Relaxed structures from a DFT study of interstitial Na at the I2 stacking fault on (0001) in InN (P63mc)

They can include metastable forms and reference structures, such as a clean host or a free molecule. Learned potentials proposed many of the starting structures, and made any amorphous part.

A guest at one site (In96N96Na, charge +1), relaxed in r2SCAN:
193
Lattice="10.6427 -6.1446 0 0 12.2892 0 -1.7738 -1.0241 22.9259" pbc="T T T"
In 5.317 2.997 0.038
In 3.478 6.182 0.038
In 7.155 6.182 0.038
N 5.317 -3.076 2.146
N 1.773 3.074 2.146
N 8.861 3.074 2.146
N 8.866 -3.071 2.153
N -0.003 0.001 2.153
N 3.543 -0.002 2.152
N 7.09 -0.002 2.153
N 5.317 3.066 2.176
N -0.007 6.146 2.153
N 3.537 6.148 2.176
N 7.096 6.148 2.177
N 1.767 9.218 2.153
In 8.878 -5.112 2.869
In 3.543 -2.051 2.853
In 7.091 -2.051 2.853
In 1.772 1.025 2.853
In 5.316 1.008 2.868
In 8.862 1.025 2.853
In -0.002 4.098 2.853
In 3.538 4.094 2.865
In 7.095 4.094 2.866
In 1.755 7.177 2.868
In 5.317 7.174 2.866
In -0.007 10.243 2.853
N 8.866 -5.119 5.026
N 3.543 -2.049 5.016
N 7.09 -2.049 5.015
N 1.77 1.025 5.015
N 5.316 1.022 5.025
N 8.863 1.025 5.016
N -0.003 4.097 5.015
N 3.543 4.096 5.023
N 7.09 4.097 5.023
N 1.767 7.169 5.025
N 5.316 7.168 5.023
N -0.006 10.241 5.016
In 5.317 -3.071 5.718
In 8.865 -3.069 5.717
In -0.001 -0.001 5.717
In 3.541 -0.002 5.718
In 7.092 -0.002 5.717
In 1.768 3.072 5.718
In 5.316 3.071 5.719
In 8.865 3.072 5.718
In -0.008 6.144 5.718
In 3.542 6.145 5.72
In 7.092 6.145 5.72
In 1.768 9.219 5.717
N 5.317 -3.073 7.881
N 8.866 -3.07 7.88
N -0.002 0 7.88
N 3.542 -0.001 7.881
N 7.089 0 7.88
N 1.77 3.073 7.881
N 5.316 3.073 7.882
N 8.864 3.074 7.881
N -0.006 6.145 7.881
N 3.543 6.144 7.882
N 7.092 6.145 7.882
N 1.769 9.216 7.88
In 8.867 -5.119 8.574
In 3.543 -2.05 8.576
In 7.091 -2.048 8.576
In 1.77 1.025 8.578
In 5.316 1.024 8.576
In 8.862 1.025 8.576
In -0.003 4.097 8.578
In 3.543 4.096 8.581
In 7.089 4.097 8.578
In 1.769 7.168 8.576
In 5.316 7.168 8.578
In -0.005 10.241 8.576
N 8.868 -5.118 10.746
N 3.543 -2.053 10.747
N 7.09 -2.048 10.748
N 5.314 1.026 10.749
N 8.86 1.026 10.747
N 1.77 7.166 10.749
N -0.005 10.241 10.748
N 1.771 1.027 10.751
N -0.002 4.097 10.75
N 3.543 4.096 10.754
N 7.087 4.097 10.75
N 5.315 7.166 10.75
In 7.091 -4.099 11.44
In 1.771 -1.023 11.441
In 5.314 -1.023 11.441
In 8.866 -1.023 11.441
In 7.087 2.05 11.45
In 8.862 5.122 11.44
In -0.005 8.191 11.441
In 3.542 8.189 11.45
In -0.002 2.05 11.45
In 3.543 2.05 11.455
In 1.77 5.12 11.455
In 5.315 5.12 11.455
N 7.088 -4.102 13.614
N 1.772 -1.02 13.615
N 5.312 -1.02 13.615
N 8.87 -1.023 13.615
N -0.003 2.05 13.629
N 7.087 2.05 13.629
N 3.542 2.052 13.633
N 1.772 5.118 13.633
N 5.312 5.118 13.633
N 8.858 5.122 13.614
N -0.003 8.187 13.615
N 3.542 8.19 13.629
In 5.321 -3.067 14.299
In 8.856 -3.071 14.3
In -0.008 -0.007 14.3
In 3.542 0.003 14.319
In 7.092 -0.007 14.299
In 1.769 3.073 14.329
In 5.315 3.073 14.329
In 8.871 3.074 14.299
In -0.002 6.143 14.319
In 3.542 6.144 14.329
In 7.087 6.143 14.319
In 1.764 9.222 14.3
N 5.326 -3.055 16.468
N 8.844 -3.072 16.468
N -0.015 -0.018 16.468
N 3.542 0.01 16.493
N 7.1 -0.017 16.468
N 1.76 3.067 16.512
N 5.325 3.067 16.512
N 8.884 3.072 16.468
N 0.003 6.14 16.493
N 7.082 6.14 16.493
N 3.543 6.154 16.512
N 1.759 9.234 16.468
In -0.04 2.028 17.116
In 7.125 2.028 17.116
In 3.543 8.233 17.116
In 7.079 -4.098 17.169
In 1.765 -1.013 17.169
In 5.32 -1.013 17.169
In 8.871 -1.033 17.169
In 3.543 2.051 17.195
In 1.771 5.119 17.195
In 5.314 5.119 17.195
In 8.857 5.112 17.169
In 0.006 8.191 17.169
N 7.055 -4.109 19.342
N 1.763 -0.987 19.342
N 5.323 -0.987 19.342
N 8.893 -1.048 19.342
N -0.12 1.982 19.287
N 7.206 1.982 19.287
N 8.835 5.096 19.342
N 0.031 8.18 19.342
N 3.543 8.326 19.287
N 3.543 2.101 19.389
N 1.814 5.095 19.389
N 5.272 5.095 19.389
In 1.597 2.973 19.934
In 5.489 2.973 19.934
In 3.543 6.343 19.934
In 8.815 -3.085 20.045
In 5.33 -3.023 20.045
In -0.041 -0.036 20.044
In 3.543 0.025 20.044
In 7.126 -0.036 20.045
In 8.913 3.059 20.045
In 0.017 6.132 20.044
In 7.069 6.132 20.044
In 1.756 9.266 20.045
Na 3.543 4.096 21.138
N 5.317 -3.081 22.208
N 8.871 -3.068 22.208
N 0.003 0.004 22.208
N 3.543 -0.03 22.211
N 7.083 0.004 22.208
N 1.781 3.079 22.172
N 5.304 3.079 22.173
N 8.857 3.077 22.208
N 3.543 6.13 22.172
N -0.031 6.159 22.211
N 7.116 6.159 22.211
N 1.768 9.208 22.208
In 7.1 -4.086 22.916
In -1.765 -1.021 22.916
In 1.765 -1.037 22.916
In 5.321 -1.037 22.916
In 8.851 -1.021 22.916
In 0.006 2.054 22.909
In 7.08 2.054 22.91
In -0.014 8.203 22.916
In 3.543 8.181 22.91

A guest at one site (In96N96Na, charge +1), relaxed in r2SCAN:
193
Lattice="10.6427 -6.1446 0 0 12.2892 0 -1.7738 -1.0241 22.9259" pbc="T T T"
N 5.317 -3.066 2.144
N 8.875 -3.072 2.143
N 8.861 3.073 2.141
N 0.002 6.138 2.144
N 7.091 6.138 2.141
N 1.777 9.222 2.143
N 0 0 2.159
N 3.547 0.004 2.161
N 7.093 0 2.157
N 1.777 3.07 2.161
N 5.316 3.07 2.161
N 3.547 6.142 2.157
In 8.859 -5.12 2.82
In 7.098 -2.056 2.82
In 3.546 -2.045 2.841
In 5.32 1.024 2.85
In 8.876 1.025 2.818
In 0.002 4.094 2.841
In 3.547 4.096 2.85
In 7.091 4.094 2.839
In 1.768 7.175 2.82
In 5.326 7.175 2.818
In -0.005 10.232 2.82
In 1.773 1.024 2.85
N 8.845 -5.122 4.988
N 7.107 -2.068 4.988
N 3.547 -2.038 5.015
N 1.762 1.017 5.034
N 5.332 1.017 5.033
N 8.891 1.023 4.987
N 0.008 4.091 5.015
N 3.547 4.109 5.033
N 7.086 4.091 5.013
N 1.762 7.189 4.988
N 5.331 7.189 4.987
N -0.013 10.221 4.988
In -0.04 -0.023 5.629
In 7.134 -0.023 5.63
In 3.547 6.189 5.63
In 5.325 -3.06 5.69
In 8.877 -3.084 5.69
In 3.547 0.003 5.717
In 1.776 3.07 5.717
In 5.317 3.07 5.716
In 8.859 3.061 5.69
In 0.013 6.142 5.69
In 7.08 6.141 5.69
In 1.768 9.23 5.69
N -0.147 -0.085 7.803
N 7.241 -0.085 7.803
N 3.547 6.313 7.803
N 8.906 -3.106 7.862
N 5.331 -3.024 7.862
N 3.547 0.059 7.904
N 1.824 3.043 7.904
N 5.27 3.043 7.904
N 8.831 3.039 7.862
N 0.047 6.129 7.862
N 7.047 6.128 7.862
N 1.763 9.265 7.862
In 1.554 0.897 8.465
In 5.54 0.897 8.465
In 3.547 4.35 8.465
In 8.802 -5.138 8.575
In 7.143 -2.098 8.575
In 3.547 -2.015 8.57
In 8.935 1.007 8.575
In 0.028 4.08 8.57
In 7.066 4.079 8.57
In 1.755 7.235 8.575
In 5.339 7.235 8.575
In -0.049 10.191 8.575
Na 3.547 2.048 9.302
N 8.872 -5.122 10.742
N 3.547 -2.048 10.74
N 7.094 -2.045 10.742
N 1.817 1.049 10.706
N 5.277 1.049 10.706
N 8.865 1.023 10.742
N 3.547 4.046 10.706
N 0 4.096 10.74
N 7.094 4.096 10.74
N 1.776 7.166 10.742
N 5.318 7.166 10.742
N 0 10.244 10.742
In 1.778 -1.011 11.44
In 5.316 -1.011 11.441
In 0.014 2.046 11.44
In 7.08 2.046 11.441
In 1.782 5.109 11.44
In 5.312 5.109 11.441
In 7.095 -4.097 11.459
In 8.873 -1.027 11.454
In 8.864 5.118 11.454
In -0.001 8.193 11.459
In 3.547 8.198 11.454
In 3.547 2.048 11.739
N 7.094 -4.097 13.623
N 1.775 -1.019 13.615
N 5.319 -1.02 13.615
N 8.868 -1.025 13.623
N 0.004 2.047 13.615
N 7.089 2.047 13.616
N 1.776 5.116 13.615
N 5.317 5.116 13.616
N 8.868 5.12 13.623
N -0.001 8.193 13.623
N 3.547 8.193 13.623
N 3.547 2.048 13.815
In 5.322 -3.072 14.325
In 8.868 -3.074 14.325
In -0.001 -0.001 14.329
In 7.095 -0.001 14.33
In 8.868 3.071 14.325
In 0 6.145 14.325
In 3.547 6.145 14.33
In 7.093 6.145 14.325
In 1.772 9.217 14.325
In 3.547 -0.05 14.387
In 1.73 3.097 14.387
In 5.364 3.097 14.388
N 5.321 -3.071 16.49
N 8.869 -3.074 16.49
N -0.001 0 16.493
N 3.546 -0.012 16.533
N 7.094 -0.001 16.494
N 1.763 3.078 16.533
N 5.33 3.078 16.535
N 8.867 3.071 16.49
N 0.001 6.144 16.49
N 3.546 6.144 16.494
N 7.093 6.144 16.49
N 1.772 9.218 16.49
In 7.094 -4.097 17.188
In 1.763 -1.03 17.207
In 5.33 -1.03 17.207
In 8.871 -1.026 17.188
In -0.011 2.042 17.207
In 3.546 2.047 17.197
In 7.105 2.042 17.208
In 1.772 5.131 17.207
In 5.321 5.132 17.208
In 8.866 5.119 17.188
In -0.001 8.193 17.188
In 3.547 8.196 17.188
N 7.094 -4.097 19.354
N 1.769 -1.024 19.368
N 5.322 -1.025 19.368
N 8.869 -1.025 19.355
N -0.003 2.045 19.368
N 3.545 2.047 19.362
N 7.097 2.046 19.369
N 1.773 5.122 19.368
N 5.32 5.124 19.369
N 8.868 5.121 19.354
N -0.001 8.193 19.354
N 3.547 8.194 19.355
In 5.319 3.071 20.049
In 5.321 -3.075 20.052
In 8.867 -3.072 20.051
In -0.004 -0.002 20.06
In 3.546 -0.001 20.054
In 7.097 -0.003 20.056
In 1.772 3.071 20.054
In 8.871 3.075 20.052
In -0.003 6.146 20.052
In 3.545 6.148 20.056
In 7.098 6.145 20.052
In 1.772 9.216 20.051
N 5.321 -3.072 22.219
N 8.872 -3.075 22.217
N -0.001 0 22.226
N 3.545 0 22.223
N 7.094 -0.003 22.222
N 1.772 3.071 22.223
N 5.315 3.069 22.216
N 8.868 3.074 22.219
N 0 6.145 22.219
N 3.544 6.146 22.222
N 7.096 6.143 22.219
N 1.773 9.221 22.217
In 3.544 -4.094 22.902
In 7.097 -4.096 22.901
In -1.773 -1.024 22.913
In 1.773 -1.023 22.914
In 5.318 -1.024 22.909
In 8.87 -1.028 22.902
In 0 2.047 22.914
In 3.545 2.047 22.914
In 7.091 2.049 22.899
In 1.772 5.118 22.909
In 5.32 5.117 22.899
In 0.001 8.195 22.901

A guest at one site (In96N96Na, charge +1), relaxed in r2SCAN:
193
Lattice="10.6427 -6.1446 0 0 12.2892 0 -1.7738 -1.0241 22.9259" pbc="T T T"
Na 3.548 2.059 1.076
N 5.322 -3.053 2.146
N 8.877 -3.066 2.146
N -0.025 -0.004 2.148
N 3.548 0.025 2.11
N 7.121 -0.004 2.148
N 1.787 3.076 2.11
N 5.309 3.076 2.11
N 8.862 3.078 2.146
N 0.008 6.151 2.146
N 3.548 6.185 2.148
N 7.088 6.151 2.146
N 1.774 9.236 2.146
In 3.548 -2.025 2.847
In 0.011 4.101 2.848
In 7.085 4.101 2.847
In 8.856 -5.113 2.854
In 7.105 -2.048 2.854
In 1.709 0.998 2.901
In 5.387 0.998 2.901
In 8.883 1.031 2.854
In 3.548 4.182 2.902
In 1.77 7.192 2.854
In 5.326 7.192 2.854
In -0.009 10.241 2.854
N 8.868 -5.113 5.016
N 3.548 -2.035 5.01
N 7.098 -2.041 5.016
N 1.769 1.029 5.04
N 5.328 1.029 5.04
N 8.872 1.031 5.016
N 0.004 4.103 5.01
N 3.548 4.112 5.04
N 7.093 4.103 5.01
N 1.775 7.179 5.016
N 5.322 7.179 5.016
N -0.001 10.248 5.016
In 5.322 -3.061 5.717
In 8.872 -3.066 5.717
In -0.013 0 5.733
In 3.548 0.003 5.73
In 7.11 0 5.732
In 1.77 3.083 5.73
In 5.327 3.083 5.729
In 8.868 3.079 5.717
In 0.003 6.152 5.717
In 3.549 6.169 5.733
In 7.093 6.152 5.717
In 1.774 9.228 5.716
N 5.321 -3.066 7.879
N 8.87 -3.067 7.879
N -0.001 0.004 7.89
N 3.548 0.005 7.887
N 7.098 0.004 7.889
N 1.774 3.077 7.887
N 5.323 3.078 7.886
N 8.869 3.077 7.879
N 0.001 6.149 7.879
N 7.095 6.149 7.879
N 3.549 6.152 7.889
N 1.775 9.222 7.879
In 8.867 -5.114 8.584
In 3.547 -2.045 8.584
In 7.096 -2.046 8.583
In 1.773 1.028 8.588
In 5.323 1.029 8.586
In 8.872 1.03 8.584
In -0.001 4.102 8.584
In 3.549 4.102 8.586
In 7.098 4.103 8.584
In 1.772 7.175 8.583
In 5.324 7.176 8.584
In 0.001 10.243 8.584
N 8.869 -5.117 10.753
N 3.546 -2.047 10.753
N 7.094 -2.046 10.752
N 1.774 1.026 10.756
N 5.321 1.027 10.754
N 8.87 1.026 10.754
N -0.001 4.097 10.753
N 3.549 4.097 10.754
N 7.097 4.099 10.753
N 1.773 7.169 10.753
N 5.322 7.171 10.754
N 0.002 10.241 10.753
In 7.095 -4.094 11.456
In 1.774 -1.023 11.458
In 5.319 -1.022 11.453
In 8.868 -1.023 11.454
In 0 2.05 11.458
In 3.547 2.049 11.459
In 7.095 2.051 11.454
In 1.773 5.12 11.453
In 5.322 5.121 11.454
In 8.872 5.123 11.453
In 0.001 8.194 11.456
In 3.546 8.193 11.454
N 7.095 -4.095 13.629
N 1.773 -1.023 13.631
N 5.316 -1.022 13.625
N 8.867 -1.026 13.627
N 0 2.048 13.632
N 3.546 2.048 13.632
N 7.094 2.05 13.627
N 1.773 5.115 13.625
N 5.322 5.119 13.627
N 8.873 5.123 13.625
N 0.001 8.193 13.628
N 3.545 8.193 13.627
In 5.319 -3.07 14.316
In 8.87 -3.073 14.326
In 0.001 0.001 14.33
In 3.545 0.001 14.33
In 7.091 -0.001 14.316
In 1.773 3.07 14.33
In 5.319 3.071 14.326
In 8.869 3.075 14.316
In 0.001 6.142 14.316
In 3.545 6.142 14.316
In 7.097 6.144 14.316
In 1.773 9.219 14.326
N 5.318 -3.065 16.484
N 8.87 -3.072 16.498
N 0.003 0.003 16.502
N 3.543 0.003 16.502
N 7.088 0 16.483
N 1.773 3.069 16.502
N 5.318 3.072 16.498
N 8.87 3.079 16.484
N 0.003 6.14 16.484
N 3.542 6.141 16.484
N 7.101 6.145 16.484
N 1.773 9.22 16.498
In 7.087 -4.096 17.162
In 1.773 -1.022 17.192
In 5.317 -1.021 17.182
In 8.865 -1.016 17.162
In 0 2.049 17.192
In 3.546 2.049 17.192
In 7.102 2.048 17.162
In 1.773 5.118 17.182
In 5.323 5.129 17.162
In 8.871 5.123 17.182
In -0.006 8.188 17.162
In 3.551 8.188 17.163
N 7.074 -4.092 19.331
N 8.858 -1.002 19.331
N 7.115 2.052 19.331
N 5.331 5.142 19.331
N -0.01 8.18 19.331
N 3.557 8.179 19.331
N 1.773 -1.029 19.375
N 5.313 -1.015 19.357
N -0.009 2.057 19.375
N 3.556 2.058 19.375
N 1.773 5.115 19.357
N 8.877 5.129 19.357
In 5.309 -3.066 20.032
In 8.833 -3.048 19.978
In 7.087 0.013 20.032
In 5.356 3.097 19.978
In 8.88 3.078 20.032
In -0.005 6.138 20.032
In 3.551 6.138 20.032
In 7.102 6.158 20.032
In 1.773 9.181 19.979
In 0.002 0.006 20.058
In 3.545 0.006 20.057
In 1.773 3.074 20.058
N 5.437 3.148 22.15
N 5.286 -3.051 22.205
N 8.753 -2.997 22.15
N 7.066 0.032 22.205
N 8.904 3.094 22.205
N -0.006 6.116 22.205
N 3.554 6.116 22.205
N 7.124 6.177 22.205
N 1.774 9.093 22.151
N 0.045 0.035 22.252
N 3.503 0.035 22.252
N 1.774 3.028 22.252
In 1.774 -1.212 22.798
In -0.172 2.156 22.797
In 3.72 2.156 22.797
In 7.046 -4.075 22.908
In -1.753 -1.004 22.907
In 5.3 -1.004 22.907
In 8.833 -0.979 22.908
In 7.144 2.069 22.908
In 1.774 5.104 22.908
In 5.357 5.165 22.908
In -0.013 8.153 22.908
In 3.561 8.153 22.908

A guest at one site (In96N96Na, charge +1), relaxed in r2SCAN:
193
Lattice="10.6427 -6.1446 0 0 12.2892 0 -1.7738 -1.0241 22.9259" pbc="T T T"
N 5.305 -3.074 2.13
N 7.089 0.015 2.13
N 5.346 3.07 2.13
N 8.863 3.053 2.13
N 3.562 6.16 2.13
N 1.788 9.197 2.13
N 8.865 -3.07 2.175
N 0.004 -0.012 2.174
N 3.543 0.003 2.156
N 1.787 3.075 2.174
N 0.004 6.133 2.156
N 7.108 6.147 2.155
In 3.54 -2.049 2.831
In 7.065 -2.03 2.778
In 5.318 1.031 2.831
In 8.869 1.011 2.831
In 3.587 4.114 2.777
In 7.111 4.096 2.831
In 1.782 7.156 2.831
In 5.333 7.175 2.831
In 0.004 10.198 2.777
In 8.876 -5.122 2.857
In 1.776 1.023 2.857
In 0.005 4.092 2.857
N 6.989 -1.987 4.95
N 3.671 4.158 4.949
N 0.008 10.103 4.949
N 3.52 -2.04 5.004
N 5.3 1.044 5.004
N 8.87 0.982 5.004
N 7.139 4.105 5.004
N 1.788 7.127 5.004
N 5.358 7.189 5.004
N 8.922 -5.1 5.051
N 1.737 1.046 5.052
N 0.009 4.04 5.051
In 8.707 -2.978 5.597
In 0.008 -0.204 5.597
In 1.954 3.167 5.597
In 5.281 -3.064 5.707
In 3.535 0.008 5.707
In 7.067 0.031 5.707
In 8.864 3.019 5.707
In 5.379 3.081 5.707
In 0.008 6.116 5.707
In 3.591 6.176 5.707
In 7.124 6.152 5.707
In 1.795 9.163 5.707
Na 0.01 2.043 6.802
N 8.891 -3.085 7.836
N 0.01 0.008 7.835
N 1.772 3.06 7.835
N 5.338 -3.082 7.871
N 3.584 -0.021 7.874
N 7.112 -0.01 7.871
N 5.324 3.063 7.871
N 8.879 3.075 7.871
N 3.55 6.135 7.871
N 7.078 6.124 7.874
N 0.009 6.17 7.874
N 1.783 9.219 7.871
In 8.813 -5.164 8.628
In 3.566 -2.065 8.582
In 7.115 -2.06 8.576
In 1.849 0.98 8.629
In 5.345 1.017 8.582
In 8.873 1.032 8.582
In 3.547 4.085 8.577
In 7.096 4.08 8.582
In 0.01 4.167 8.628
In 1.789 7.176 8.582
In 5.316 7.162 8.582
In 0.01 10.247 8.577
N 3.555 -2.054 10.749
N 7.105 -2.054 10.744
N 5.33 1.02 10.749
N 8.875 1.021 10.75
N 3.552 4.09 10.745
N 7.101 4.091 10.749
N 1.781 7.165 10.75
N 5.326 7.164 10.749
N 0.007 10.24 10.745
N 8.871 -5.128 10.771
N 1.786 1.016 10.772
N 0.007 4.098 10.771
In 7.091 -4.096 11.469
In 1.782 -1.04 11.471
In 5.329 -1.029 11.456
In 8.866 -1.022 11.47
In 0.007 2.044 11.463
In 3.565 2.048 11.471
In 7.102 2.044 11.464
In 1.79 5.123 11.471
In 5.327 5.116 11.457
In 8.874 5.104 11.47
In 0.006 8.189 11.457
In 3.554 8.188 11.464
N 7.097 -4.098 13.633
N 1.776 -1.029 13.635
N 5.324 -1.027 13.625
N 8.87 -1.027 13.634
N 0.003 2.045 13.628
N 3.552 2.046 13.634
N 7.098 2.045 13.631
N 1.778 5.118 13.635
N 5.324 5.118 13.626
N 8.872 5.116 13.633
N 0.002 8.19 13.626
N 3.55 8.19 13.631
In 5.322 -3.073 14.335
In 8.871 -3.076 14.334
In 0.002 -0.002 14.335
In 3.552 -0.004 14.333
In 7.095 -0.002 14.335
In 1.776 3.069 14.335
In 5.326 3.072 14.335
In 8.872 3.067 14.335
In 0.002 6.143 14.333
In 3.553 6.142 14.335
In 7.097 6.141 14.333
In 1.775 9.211 14.335
N 5.322 -3.074 16.498
N 8.869 -3.076 16.497
N -0.002 0 16.497
N 3.548 -0.002 16.497
N 7.094 -0.002 16.499
N 1.772 3.07 16.498
N 5.322 3.072 16.499
N 8.869 3.072 16.498
N 0 6.143 16.497
N 3.548 6.143 16.499
N 7.096 6.144 16.496
N 1.773 9.215 16.499
In 7.096 -4.098 17.193
In 1.772 -1.024 17.188
In 5.321 -1.026 17.191
In 8.869 -1.028 17.188
In -0.001 2.046 17.194
In 3.547 2.047 17.189
In 7.096 2.047 17.191
In 1.774 5.118 17.19
In 5.324 5.121 17.19
In 8.869 5.12 17.193
In -0.001 8.191 17.192
In 3.548 8.192 17.191
N 7.096 -4.098 19.361
N 1.769 -1.022 19.355
N 5.32 -1.026 19.358
N 8.868 -1.03 19.355
N -0.002 2.047 19.362
N 3.546 2.049 19.357
N 7.097 2.048 19.358
N 1.774 5.118 19.357
N 5.326 5.123 19.356
N 8.868 5.121 19.361
N -0.003 8.192 19.359
N 3.548 8.194 19.358
In 5.323 -3.074 20.05
In 3.544 -0.001 20.04
In 7.097 -0.003 20.04
In 1.771 3.071 20.049
In 5.321 3.074 20.04
In 8.868 3.074 20.05
In -0.003 6.141 20.04
In 3.55 6.144 20.04
In 1.772 9.219 20.04
In 8.868 -3.075 20.054
In -0.002 0 20.053
In 7.096 6.145 20.054
N 5.324 -3.074 22.223
N 8.87 -3.077 22.226
N -0.003 0.001 22.226
N 3.542 -0.002 22.208
N 7.1 -0.006 22.208
N 1.773 3.07 22.222
N 5.324 3.077 22.208
N 8.87 3.074 22.223
N -0.003 6.139 22.208
N 3.555 6.143 22.208
N 7.1 6.146 22.227
N 1.772 9.222 22.208
In 7.097 -4.098 22.917
In -1.773 -1.024 22.916
In 1.772 -1.023 22.906
In 5.32 -1.018 22.887
In 0 2.047 22.916
In 3.556 2.046 22.886
In 7.091 2.042 22.886
In -1.773 5.116 22.906
In 1.777 5.127 22.886
In 5.325 5.121 22.906
In 0.006 8.186 22.886
In 3.541 8.191 22.887

A guest at one site (In96N96Na, charge +1), relaxed in r2SCAN:
193
Lattice="10.6427 -6.1446 0 0 12.2892 0 -1.7738 -1.0241 22.9259" pbc="T T T"
In 5.319 3.075 -0.002
N 5.319 -3.071 2.159
N 8.864 -3.07 2.16
N -0.004 0.002 2.158
N 3.544 0.002 2.159
N 7.092 0.001 2.159
N 1.77 3.074 2.159
N 5.318 3.075 2.161
N 8.865 3.074 2.159
N -0.004 6.148 2.159
N 3.544 6.148 2.159
N 7.091 6.147 2.159
N 1.769 9.218 2.16
In 3.545 -2.047 2.849
In -0.004 4.099 2.849
In 8.865 -5.119 2.851
In 7.091 -2.046 2.854
In 1.77 1.026 2.851
In 5.318 1.025 2.85
In 8.865 1.026 2.853
In 3.543 4.099 2.85
In 7.093 4.099 2.852
In 1.77 7.17 2.854
In 5.318 7.171 2.853
In -0.004 10.243 2.851
N 8.865 -5.12 5.017
N 3.545 -2.045 5.016
N 7.091 -2.046 5.021
N 1.77 1.026 5.017
N 5.318 1.024 5.016
N 8.865 1.026 5.02
N -0.002 4.099 5.016
N 3.542 4.099 5.016
N 7.092 4.099 5.02
N 1.77 7.17 5.021
N 5.318 7.171 5.02
N -0.005 10.244 5.017
In 5.316 -3.071 5.708
In 8.868 -3.072 5.7
In -0.003 0.002 5.706
In 3.543 0.002 5.705
In 7.091 0.003 5.709
In 1.77 3.074 5.705
In 5.315 3.073 5.7
In 8.867 3.074 5.708
In -0.005 6.146 5.708
In 3.545 6.146 5.708
In 7.092 6.148 5.708
In 1.77 9.222 5.7
N 5.316 -3.07 7.879
N 8.872 -3.074 7.868
N -0.002 0.003 7.875
N 3.543 0.003 7.875
N 7.091 0.004 7.879
N 1.77 3.073 7.875
N 5.311 3.071 7.867
N 8.867 3.075 7.879
N -0.004 6.145 7.879
N 3.545 6.145 7.879
N 7.093 6.148 7.879
N 1.77 9.227 7.868
In 7.1 -2.051 8.549
In 7.083 4.094 8.549
In 1.77 7.181 8.549
In 8.869 -5.117 8.563
In 3.541 -2.043 8.564
In 1.77 1.026 8.567
In 5.314 1.028 8.563
In 8.865 1.026 8.57
In -0.003 4.094 8.564
In 3.543 4.094 8.563
In 5.318 7.171 8.57
In 0 10.246 8.563
N 8.875 -5.122 10.746
N 7.12 -2.062 10.724
N 3.542 -2.036 10.746
N 1.77 1.026 10.744
N 5.308 1.023 10.746
N 0.004 4.092 10.746
N 3.536 4.092 10.746
N 7.063 4.082 10.724
N 1.77 7.204 10.724
N -0.002 10.253 10.746
N 8.865 1.026 10.75
N 5.317 7.171 10.75
In 7.099 -4.103 11.439
In 5.349 -1.04 11.383
In 8.876 -1.025 11.439
In 7.083 2.042 11.439
In 5.306 5.12 11.439
In 8.834 5.105 11.383
In 1.77 5.159 11.383
In -0.007 8.206 11.439
In 3.547 8.206 11.439
In 1.77 -1.013 11.452
In 0.004 2.046 11.452
In 3.536 2.046 11.452
N 7.12 -4.117 13.617
N 5.431 -1.088 13.559
N 8.899 -1.036 13.617
N 7.061 2.028 13.617
N 5.283 5.108 13.617
N 8.75 5.057 13.559
N 1.769 5.255 13.559
N -0.009 8.232 13.617
N 3.548 8.232 13.617
N 1.769 -0.97 13.656
N 0.041 2.024 13.656
N 3.498 2.024 13.656
In -0.177 -0.098 14.215
In 3.716 -0.097 14.215
In 1.769 3.274 14.215
In 5.352 -3.106 14.324
In 8.888 -3.084 14.324
In 7.14 -0.01 14.324
In 8.829 3.038 14.323
In 5.294 3.061 14.324
In 7.042 6.134 14.324
In -0.018 6.195 14.324
In 3.557 6.195 14.324
In 1.769 9.246 14.324
Na 1.769 1.026 15.414
N 5.309 -3.066 16.487
N 8.839 -3.056 16.49
N 0.008 0.01 16.451
N 3.53 0.01 16.451
N 7.083 0.007 16.487
N 1.769 3.06 16.451
N 5.341 3.089 16.49
N 8.872 3.079 16.487
N -0.005 6.138 16.487
N 3.543 6.138 16.487
N 7.098 6.152 16.487
N 1.769 9.19 16.49
In 7.077 -4.091 17.195
In 1.769 -1.096 17.243
In 5.306 -1.016 17.189
In 8.855 -1.012 17.195
In -0.069 2.088 17.243
In 3.607 2.088 17.243
In 7.104 2.054 17.195
In 1.769 5.111 17.189
In 5.326 5.133 17.195
In 8.875 5.129 17.189
In -0.009 8.182 17.195
In 3.547 8.182 17.195
N 7.089 -4.093 19.357
N 1.77 -1.029 19.382
N 5.313 -1.02 19.351
N 8.862 -1.021 19.357
N -0.01 2.054 19.382
N 3.549 2.054 19.381
N 7.093 2.052 19.357
N 1.769 5.118 19.351
N 5.319 5.124 19.357
N 8.868 5.125 19.351
N -0.004 8.193 19.357
N 3.543 8.192 19.357
In 5.314 -3.069 20.057
In 8.85 -3.062 20.073
In -0.009 -0.001 20.07
In 3.548 -0.001 20.071
In 7.088 0.004 20.057
In 1.77 3.08 20.071
In 5.331 3.082 20.073
In 8.867 3.075 20.057
In -0.005 6.144 20.057
In 3.544 6.144 20.057
In 7.093 6.149 20.057
In 1.769 9.202 20.073
N 5.316 -3.07 22.219
N 8.862 -3.069 22.23
N -0.004 0.002 22.227
N 3.544 0.002 22.228
N 7.09 0.002 22.219
N 1.77 3.075 22.228
N 5.319 3.075 22.23
N 8.865 3.075 22.22
N -0.004 6.146 22.219
N 3.543 6.145 22.22
N 7.092 6.147 22.22
N 1.77 9.216 22.23
In 7.088 -4.095 22.922
In 1.77 -1.024 22.922
In 5.319 -1.023 22.922
In 8.864 -1.019 22.921
In 7.094 2.049 22.921
In -0.005 2.051 22.922
In 1.77 5.125 22.922
In 5.318 5.125 22.921
In 8.863 5.121 22.921
In -0.006 8.192 22.922
In 3.546 8.193 22.921
